Relaxed point defects in SiB3 (Imma)

Each is one defect in a periodic cell, named by the atoms that it adds and removes. Nearby atoms may have rearranged, and its site needn't be the most stable one. Unless it was free, the lattice is the bulk crystal's, which may come from another functional.

Zn in place of one Si atom (B96Si31Zn), loosely relaxed in r2SCAN:
128
Lattice="8.3634 0 6.2053 -8.3634 0 6.2053 0 -12.5546 0" pbc="T T T"
Zn 0.013 -10.512 0.022
Si -0.001 -8.174 0.024
B 0.004 -11.773 1.723
B 0.005 -7.185 1.712
B 0.007 -5.398 1.689
B 0.002 -0.934 1.695
B -1.462 -6.286 2.138
B 1.473 -6.288 2.141
B -1.472 -0.018 2.135
B 1.478 -0.02 2.134
Si -1.941 -3.146 2.707
Si 1.95 -3.148 2.714
B -0.926 -11.138 3.073
B 0.934 -11.137 3.07
B -0.922 -7.678 3.115
B 0.929 -7.678 3.118
B -0.925 -4.857 3.087
B 0.934 -4.856 3.089
Si -4.178 -4.33 3.118
Si 4.196 -4.329 3.119
Si -4.193 -1.938 3.122
Si 4.192 -1.938 3.122
B -0.934 -1.439 3.109
B 0.941 -1.439 3.107
Si -1.923 -9.41 3.483
Si 1.931 -9.412 3.488
B -1.457 -6.244 4.064
B 1.463 -6.246 4.067
B -1.465 -0.017 4.059
B 1.474 -0.019 4.058
B 0.005 -11.671 4.5
B 0.002 -7.137 4.523
B 0.003 -5.331 4.49
B 0.003 -0.909 4.484
B -4.187 -11.674 4.794
B 4.198 -11.674 4.794
B -4.164 -7.129 4.778
B 4.169 -7.129 4.778
B -4.171 -5.33 4.815
B 4.178 -5.331 4.815
B -4.174 -0.926 4.819
B 4.183 -0.926 4.819
B -5.631 -6.247 5.241
B -2.706 -6.24 5.236
B 2.713 -6.239 5.238
B 5.638 -6.249 5.239
B -2.718 -0.007 5.242
B 2.727 -0.004 5.24
B -5.637 -0.019 5.262
B 5.646 -0.021 5.264
Si -2.244 -9.413 5.797
Si 2.252 -9.411 5.794
Si -6.103 -9.356 5.856
Si 6.119 -9.36 5.865
B -5.117 -11.118 6.201
B -3.257 -11.127 6.192
B 3.267 -11.128 6.19
B 5.126 -11.116 6.202
Si 0.009 -10.589 6.224
Si -0.001 -8.207 6.224
B -5.076 -7.683 6.18
B -3.234 -7.673 6.177
B 3.242 -7.675 6.179
B 5.084 -7.684 6.176
B -5.097 -4.858 6.224
B -3.239 -4.852 6.216
B 3.249 -4.854 6.218
B 5.107 -4.858 6.221
Si 0.01 -4.329 6.19
Si -0.001 -1.925 6.195
B -5.093 -1.414 6.227
B -3.238 -1.4 6.223
B 3.245 -1.401 6.221
B 5.099 -1.413 6.228
Si -6.096 -3.135 6.604
Si -2.243 -3.128 6.598
Si 2.25 -3.128 6.592
Si 6.102 -3.137 6.607
B -5.632 -12.537 7.166
B -2.713 -12.521 7.172
B 2.72 -12.519 7.17
B 5.639 -12.538 7.167
B -5.626 -6.291 7.171
B -2.701 -6.287 7.164
B 2.712 -6.287 7.166
B 5.637 -6.294 7.168
B -4.179 -11.612 7.602
B 4.186 -11.611 7.601
B -4.158 -7.203 7.588
B 4.17 -7.204 7.587
B -4.163 -5.398 7.622
B 4.176 -5.399 7.622
B -4.167 -0.864 7.629
B 4.172 -0.864 7.629
B 0.004 -11.606 7.947
B 0.005 -7.214 7.929
B 0.007 -5.404 7.892
B 0.003 -0.847 7.905
B -1.455 -6.293 8.346
B 1.466 -6.295 8.348
B -1.461 -12.53 8.358
B 1.468 -12.532 8.357
Si -1.932 -3.146 8.895
Si 1.94 -3.147 8.898
Si -4.153 -10.595 9.302
Si 4.171 -10.597 9.302
Si -4.176 -8.211 9.288
Si 4.176 -8.21 9.288
B -0.923 -7.685 9.34
B 0.93 -7.684 9.342
B -0.924 -4.859 9.289
B 0.934 -4.858 9.291
B -0.933 -1.436 9.284
B 0.939 -1.435 9.282
B -0.922 -11.143 9.378
B 0.932 -11.143 9.375
Si -1.915 -9.408 9.765
Si 1.923 -9.41 9.772
B -1.463 -6.244 10.273
B 1.47 -6.246 10.276
B -1.465 -0.056 10.289
B 1.474 -0.057 10.288
B 0.005 -11.825 10.73
B 0.002 -7.12 10.741
B 0.004 -5.331 10.693
B 0.004 -0.995 10.694
Si 0.01 -4.349 12.397
Si -0.002 -1.992 12.4

Zn in place of one Si atom (B96Si31Zn, charge -1, atomic moments summing to 0.7 μB), loosely relaxed in r2SCAN:
128
Lattice="8.3634 0 6.2053 -8.3634 0 6.2053 0 -12.5546 0" pbc="T T T"
Zn 0.001 -10.592 0.021
Si -0.006 -8.23 0.016
B -0.002 -11.71 1.732
B 0 -7.201 1.697
B 0.001 -5.406 1.68
B -0.003 -0.908 1.7
B -1.465 -6.295 2.13
B 1.465 -6.297 2.133
B -1.468 -0.006 2.149
B 1.464 -0.008 2.146
Si -1.94 -3.146 2.704
Si 1.938 -3.147 2.707
B -0.925 -11.155 3.107
B 0.924 -11.154 3.105
B -0.926 -7.687 3.109
B 0.923 -7.686 3.112
B -0.93 -4.864 3.08
B 0.929 -4.863 3.082
Si -4.179 -4.327 3.112
Si 4.188 -4.327 3.112
Si -4.195 -1.939 3.119
Si 4.181 -1.939 3.119
B -0.936 -1.435 3.107
B 0.932 -1.434 3.105
Si -1.929 -9.42 3.47
Si 1.927 -9.421 3.473
B -1.461 -6.251 4.059
B 1.457 -6.253 4.061
B -1.467 -0.028 4.073
B 1.466 -0.029 4.071
B 0 -11.69 4.521
B -0.003 -7.144 4.517
B -0.002 -5.338 4.485
B -0.001 -0.936 4.497
B -4.192 -11.679 4.791
B 4.193 -11.679 4.791
B -4.17 -7.132 4.773
B 4.164 -7.132 4.772
B -4.177 -5.333 4.81
B 4.173 -5.333 4.81
B -4.186 -0.929 4.818
B 4.185 -0.929 4.818
B -5.637 -6.252 5.236
B 5.633 -6.254 5.233
B -2.712 -6.244 5.231
B 2.709 -6.243 5.234
B -5.65 -0.017 5.248
B -2.726 -0.018 5.244
B 2.724 -0.016 5.242
B 5.649 -0.019 5.25
Si -2.252 -9.416 5.803
Si 2.25 -9.415 5.8
Si -6.14 -9.366 5.864
Si 6.134 -9.367 5.852
B -5.129 -11.118 6.195
B -3.266 -11.135 6.189
B 3.264 -11.136 6.187
B 5.127 -11.118 6.197
Si 0.004 -10.605 6.221
Si -0.006 -8.223 6.219
B -5.085 -7.694 6.171
B -3.243 -7.677 6.173
B 3.24 -7.678 6.175
B 5.082 -7.694 6.168
B -5.105 -4.861 6.219
B -3.246 -4.856 6.214
B 3.245 -4.857 6.216
B 5.104 -4.86 6.216
Si 0.004 -4.332 6.186
Si -0.007 -1.943 6.192
B -5.112 -1.411 6.223
B -3.255 -1.408 6.221
B 3.251 -1.409 6.22
B 5.107 -1.411 6.225
Si -6.11 -3.138 6.603
Si -2.251 -3.133 6.604
Si 2.249 -3.132 6.602
Si 6.107 -3.139 6.605
B -5.648 -12.534 7.17
B -2.723 -12.531 7.166
B 2.718 -12.529 7.164
B 5.643 -12.536 7.173
B -5.635 -6.297 7.163
B -2.711 -6.292 7.161
B 2.71 -6.291 7.163
B 5.635 -6.299 7.16
B -4.188 -11.616 7.596
B 4.183 -11.616 7.596
B -4.17 -7.209 7.582
B 4.17 -7.209 7.582
B -4.173 -5.404 7.618
B 4.175 -5.404 7.617
B -4.183 -0.866 7.624
B 4.176 -0.867 7.625
B -0.002 -11.618 7.927
B 0 -7.217 7.922
B 0.001 -5.409 7.885
B -0.003 -0.867 7.888
B -1.467 -12.537 8.342
B 1.462 -12.539 8.34
B -1.46 -6.297 8.341
B 1.46 -6.299 8.343
Si -1.935 -3.145 8.889
Si 1.933 -3.146 8.889
B -0.926 -11.154 9.346
B 0.925 -11.153 9.344
Si -4.162 -10.602 9.296
Si 4.172 -10.602 9.296
Si -4.182 -8.219 9.283
Si 4.17 -8.219 9.283
B -0.927 -7.69 9.333
B 0.924 -7.689 9.335
B -0.929 -4.864 9.284
B 0.928 -4.863 9.286
B -0.935 -1.43 9.279
B 0.93 -1.429 9.276
Si 1.921 -9.418 9.749
Si -1.922 -9.416 9.758
B -1.466 -6.251 10.269
B 1.462 -6.252 10.271
B -1.464 -0.045 10.271
B 1.462 -0.046 10.27
B 0 -11.764 10.719
B -0.003 -7.133 10.745
B -0.002 -5.337 10.69
B -0.001 -0.97 10.684
Si 0.005 -4.336 12.392
Si -0.007 -1.96 12.396

Zn in place of one Si atom (B96Si31Zn, charge -2), loosely relaxed in r2SCAN:
128
Lattice="8.3634 0 6.2053 -8.3634 0 6.2053 0 -12.5546 0" pbc="T T T"
Si -0.004 -10.61 0.019
Si -0.012 -8.224 0.02
B -0.01 -11.643 1.708
B -0.003 -7.194 1.712
B -0.007 -5.39 1.683
B -0.015 -0.89 1.68
B -1.471 -12.544 2.139
B 1.449 -12.55 2.125
B -1.464 -6.288 2.138
B 1.455 -6.288 2.133
Si -1.943 -3.14 2.696
Si 1.932 -3.14 2.697
B -0.916 -11.157 3.117
B 0.929 -11.148 3.098
Si 4.079 -10.591 3.09
Si 4.064 -8.238 3.095
B -0.914 -7.681 3.118
B 0.932 -7.684 3.108
B -0.933 -4.859 3.087
B 0.926 -4.856 3.086
Si -4.158 -4.33 3.118
Si 4.186 -4.334 3.119
Si -4.183 -1.945 3.115
Si 4.174 -1.944 3.118
B -0.94 -1.423 3.088
B 0.921 -1.423 3.08
Zn 1.979 -9.423 3.364
Si -1.911 -9.416 3.508
B -1.46 -6.252 4.069
B 1.46 -6.253 4.062
B -1.461 -0.026 4.07
B 1.459 -0.029 4.055
B 0.01 -11.693 4.512
B 0.007 -7.141 4.516
B -0.003 -5.334 4.49
B -0.002 -0.945 4.487
B -4.176 -11.687 4.786
B 4.182 -11.688 4.773
B -4.18 -7.147 4.789
B 4.18 -7.143 4.777
B -4.177 -5.342 4.816
B 4.184 -5.34 4.82
B -4.175 -0.938 4.814
B 4.184 -0.937 4.818
B -5.639 -6.253 5.241
B -2.716 -6.258 5.244
B 2.72 -6.252 5.242
B 5.643 -6.255 5.237
B -5.638 -0.024 5.237
B -2.715 -0.023 5.244
B 2.718 -0.023 5.235
B 5.641 -0.023 5.238
Si 2.268 -9.41 5.735
Si -6.112 -9.416 5.817
Si -2.228 -9.418 5.818
Si 6.108 -9.416 5.758
B -5.104 -11.147 6.19
B -3.252 -11.14 6.193
B 3.246 -11.138 6.186
B 5.103 -11.141 6.18
Si 0.067 -10.603 6.211
Si 0.054 -8.233 6.214
B -5.105 -7.687 6.195
B -3.254 -7.694 6.194
B 3.249 -7.693 6.196
B 5.105 -7.689 6.181
B -5.104 -4.863 6.221
B -3.247 -4.866 6.221
B 3.254 -4.864 6.225
B 5.115 -4.862 6.222
Si 0.008 -4.331 6.191
Si -0.002 -1.944 6.189
B -5.107 -1.417 6.216
B -3.249 -1.415 6.221
B 3.248 -1.411 6.22
B 5.109 -1.415 6.224
Si -6.115 -3.14 6.597
Si -2.243 -3.141 6.601
Si 2.25 -3.138 6.609
Si 6.109 -3.138 6.614
B -5.646 -12.541 7.161
B -2.719 -12.535 7.17
B 2.72 -12.531 7.171
B 5.639 -12.537 7.169
B -5.642 -6.291 7.167
B -2.716 -6.301 7.17
B 2.726 -6.296 7.177
B 5.646 -6.296 7.168
B -4.179 -11.623 7.605
B 4.181 -11.621 7.593
B -4.177 -7.211 7.609
B 4.187 -7.209 7.596
B -4.176 -5.409 7.624
B 4.188 -5.404 7.626
B -4.181 -0.871 7.621
B 4.18 -0.872 7.623
B 0.004 -11.615 7.916
B 0.009 -7.216 7.917
B 0.006 -5.41 7.89
B 0 -0.866 7.889
B -1.459 -12.526 8.345
B 1.464 -12.534 8.347
B -1.455 -6.304 8.343
B 1.468 -6.298 8.351
Si -1.932 -3.138 8.912
Si 1.937 -3.138 8.912
B -0.922 -11.123 9.326
B 0.931 -11.142 9.326
Si 4.2 -10.606 9.292
Si 4.189 -8.227 9.294
B -0.921 -7.709 9.324
B 0.93 -7.689 9.33
B -0.925 -4.868 9.289
B 0.932 -4.862 9.294
B -0.929 -1.409 9.291
B 0.929 -1.413 9.29
Si -1.973 -9.414 9.654
Si 1.936 -9.416 9.717
B -1.461 -6.262 10.268
B 1.465 -6.254 10.275
B -1.461 -0.013 10.269
B 1.465 -0.025 10.271
B 0.005 -11.683 10.727
B 0.002 -7.148 10.728
B 0 -5.344 10.697
B 0 -0.933 10.696
Si -0.003 -4.329 12.392
Si -0.022 -1.949 12.39

Zn in place of one Si atom (B96Si31Zn, charge +2), loosely relaxed in r2SCAN:
128
Lattice="8.3634 0 6.2053 -8.3634 0 6.2053 0 -12.5546 0" pbc="T T T"
B -0.044 -11.604 1.697
B -0.044 -7.225 1.699
B 0.002 -5.418 1.679
B 0.001 -0.859 1.676
B -1.483 -12.546 2.136
B 1.459 -12.49 2.134
B -1.482 -6.284 2.136
B 1.458 -6.342 2.137
Si -1.909 -3.139 2.689
Si 1.937 -3.14 2.717
Zn 2.129 -9.409 3.024
B -0.984 -11.145 3.114
B 0.791 -11.147 3.12
B -0.986 -7.687 3.113
B 0.79 -7.685 3.124
B -0.915 -4.875 3.085
B 0.943 -4.892 3.09
Si -4.19 -4.331 3.124
Si 4.187 -4.335 3.122
Si -4.186 -1.95 3.122
Si 4.176 -1.943 3.121
B -0.912 -1.398 3.082
B 0.942 -1.382 3.086
Si -1.964 -9.414 3.51
B 1.461 -12.521 4.07
B 1.456 -6.311 4.075
B -1.487 -6.244 4.066
B -1.485 -0.03 4.066
B -0.038 -11.664 4.529
B -0.044 -7.164 4.531
B -0.002 -5.359 4.497
B 0.001 -0.918 4.496
B -4.177 -11.692 4.788
B 4.194 -11.654 4.787
B 4.193 -7.178 4.786
B -4.183 -7.14 4.79
B 4.172 -5.36 4.81
B -4.194 -5.337 4.821
B -4.189 -0.941 4.82
B 4.175 -0.916 4.809
B 2.718 -12.55 5.244
B -5.648 -6.259 5.249
B 2.716 -6.281 5.246
B 5.648 -6.26 5.247
B -2.729 -6.243 5.242
B -5.644 -0.017 5.244
B -2.725 -0.035 5.243
B 5.65 -0.018 5.248
Si -6.108 -9.416 5.787
Si -2.279 -9.417 5.808
Si 6.124 -9.417 5.81
B -3.246 -11.154 6.19
B -5.1 -11.138 6.183
B 3.267 -11.144 6.202
B 5.125 -11.14 6.2
Si -0.057 -10.613 6.228
Si 8.359 -10.607 6.203
Si -0.073 -8.214 6.228
Si 8.346 -8.223 6.205
B -5.104 -7.697 6.188
B -3.249 -7.677 6.189
B 3.266 -7.688 6.202
B 5.125 -7.691 6.199
B -5.12 -4.868 6.234
B -3.263 -4.855 6.226
B 3.248 -4.868 6.212
B 5.102 -4.86 6.212
Si 0.011 -4.328 6.188
Si -0.001 -1.95 6.187
B -5.119 -1.409 6.23
B -3.262 -1.418 6.227
B 3.247 -1.41 6.21
B 5.103 -1.415 6.213
Si 2.24 -9.414 6.293
Si -6.117 -3.137 6.608
Si -2.259 -3.139 6.609
Si 2.251 -3.139 6.591
Si 6.111 -3.139 6.593
B -5.643 -12.512 7.172
B -2.714 -12.545 7.168
B 2.721 -12.543 7.168
B 5.642 -12.546 7.161
B -5.644 -6.318 7.176
B -2.715 -6.287 7.166
B 2.72 -6.289 7.17
B 5.642 -6.286 7.161
B -4.165 -11.615 7.598
B 4.193 -11.629 7.603
B -4.165 -7.216 7.599
B 4.194 -7.204 7.603
B -4.186 -5.411 7.631
B 4.182 -5.394 7.623
B -4.188 -0.866 7.631
B 4.179 -0.882 7.622
B 0.005 -11.637 7.919
B 0.004 -7.196 7.921
B 0.005 -5.396 7.888
B 0.003 -0.881 7.886
B -1.459 -12.543 8.343
B 1.469 -12.542 8.34
B -1.46 -6.286 8.342
B 1.469 -6.292 8.343
Si -1.931 -3.138 8.911
Si 1.931 -3.14 8.901
B -0.906 -11.153 9.324
B 0.935 -11.156 9.321
Si -4.03 -10.595 9.292
Si 4.191 -10.621 9.3
Si -4.023 -8.234 9.294
Si 4.179 -8.21 9.301
B -0.911 -7.68 9.322
B 0.933 -7.675 9.324
B -0.925 -4.86 9.294
B 0.934 -4.861 9.294
B -0.923 -1.419 9.294
B 0.936 -1.417 9.29
Si -1.884 -9.418 9.713
Si 1.941 -9.416 9.665
B -1.461 -6.252 10.274
B 1.468 -6.255 10.275
B -1.456 -0.024 10.274
B 1.472 -0.025 10.271
B 0.011 -11.693 10.727
B 0.004 -7.141 10.727
B 0.005 -5.339 10.698
B 0.009 -0.939 10.697
Si 0.018 -4.332 12.395
Si 0.011 -1.945 12.393

Zn in place of one Si atom (B96Si31Zn, charge +1, atomic moments summing to 0.6 μB), loosely relaxed in r2SCAN:
128
Lattice="8.3634 0 6.2053 -8.3634 0 6.2053 0 -12.5546 0" pbc="T T T"
Si -0.001 -10.607 0.012
Si -0.011 -8.223 0.011
B -0.023 -11.619 1.71
B -0.021 -7.21 1.708
B -0.002 -5.404 1.682
B -0.005 -0.872 1.683
B -1.475 -12.543 2.141
B 1.457 -12.522 2.14
B -1.474 -6.286 2.138
B 1.457 -6.308 2.14
Si -1.931 -3.139 2.705
Si 1.931 -3.139 2.702
B -0.952 -11.151 3.12
B 0.857 -11.155 3.128
Si -4.165 -10.616 3.095
Zn 2.047 -9.415 3.076
B -0.953 -7.681 3.116
B 0.857 -7.676 3.126
B -0.928 -4.863 3.087
B 0.93 -4.869 3.089
Si -4.184 -4.331 3.12
Si 4.187 -4.334 3.12
Si -4.19 -1.949 3.121
Si 4.176 -1.943 3.121
B -0.928 -1.413 3.088
B 0.929 -1.406 3.088
Si -1.938 -9.414 3.489
B 1.455 -6.276 4.07
B -1.477 -6.245 4.066
B -1.476 -0.03 4.069
B 1.457 -0.002 4.069
B -0.019 -11.684 4.525
B -0.022 -7.147 4.523
B -0.004 -5.343 4.496
B -0.003 -0.935 4.497
B -4.177 -11.691 4.79
B 4.188 -11.661 4.781
B 4.186 -7.17 4.779
B -4.181 -7.141 4.79
B 4.175 -5.355 4.811
B -4.186 -5.337 4.819
B -4.185 -0.941 4.819
B 4.177 -0.922 4.812
B -5.644 -6.254 5.246
B 2.714 -6.265 5.242
B 5.646 -6.262 5.242
B -2.723 -6.246 5.242
B -5.642 -0.02 5.244
B -2.722 -0.032 5.245
B 2.716 -0.01 5.242
B 5.648 -0.017 5.244
Si -6.111 -9.415 5.808
Si -2.272 -9.416 5.801
Si 6.129 -9.417 5.811
B -3.25 -11.152 6.194
B -5.105 -11.142 6.188
B 3.262 -11.149 6.191
B 5.122 -11.137 6.192
Si -0.052 -10.619 6.221
Si 2.231 -9.416 6.203
Si -0.065 -8.211 6.218
B -5.107 -7.69 6.19
B -3.252 -7.678 6.191
B 3.261 -7.683 6.189
B 5.12 -7.694 6.188
B -5.112 -4.864 6.228
B -3.256 -4.858 6.224
B 3.252 -4.866 6.216
B 5.106 -4.864 6.213
Si 0.005 -4.33 6.191
Si -0.005 -1.949 6.192
B -5.114 -1.413 6.227
B -3.257 -1.417 6.227
B 3.251 -1.412 6.216
B 5.106 -1.412 6.216
Si -6.113 -3.137 6.605
Si -2.256 -3.138 6.61
Si 2.252 -3.138 6.601
Si 6.11 -3.14 6.579
B -5.645 -12.525 7.174
B -2.716 -12.542 7.172
B 2.72 -12.543 7.169
B 5.644 -12.54 7.162
B -5.644 -6.303 7.176
B -2.715 -6.291 7.169
B 2.72 -6.289 7.169
B 5.645 -6.293 7.16
B -4.171 -11.619 7.602
B 4.19 -11.621 7.599
B -4.17 -7.211 7.601
B 4.191 -7.211 7.597
B -4.181 -5.408 7.628
B 4.184 -5.402 7.622
B -4.185 -0.869 7.629
B 4.181 -0.876 7.623
B 0.005 -11.63 7.924
B 0.006 -7.203 7.923
B 0.006 -5.402 7.888
B 0.002 -0.875 7.889
B -1.459 -12.535 8.347
B 1.468 -12.539 8.344
B -1.458 -6.295 8.343
B 1.469 -6.295 8.344
Si -1.927 -3.138 8.91
Si 1.931 -3.14 8.907
B 0.936 -11.151 9.325
B -0.91 -11.14 9.327
Si -4.099 -10.587 9.291
Si -4.104 -8.242 9.291
Si 4.187 -8.216 9.3
B -0.912 -7.693 9.324
B 0.934 -7.681 9.326
B -0.925 -4.864 9.292
B 0.934 -4.862 9.293
B -0.926 -1.414 9.294
B 0.933 -1.416 9.292
Si -1.909 -9.416 9.689
Si 1.941 -9.416 9.691
B -1.459 -6.259 10.271
B 1.468 -6.255 10.274
B -1.458 -0.017 10.273
B 1.47 -0.024 10.273
B 0.01 -11.688 10.73
B 0.006 -7.145 10.728
B 0.004 -5.343 10.698
B 0.005 -0.934 10.699
Si 0.01 -4.332 12.393
Si 0.001 -1.944 12.394
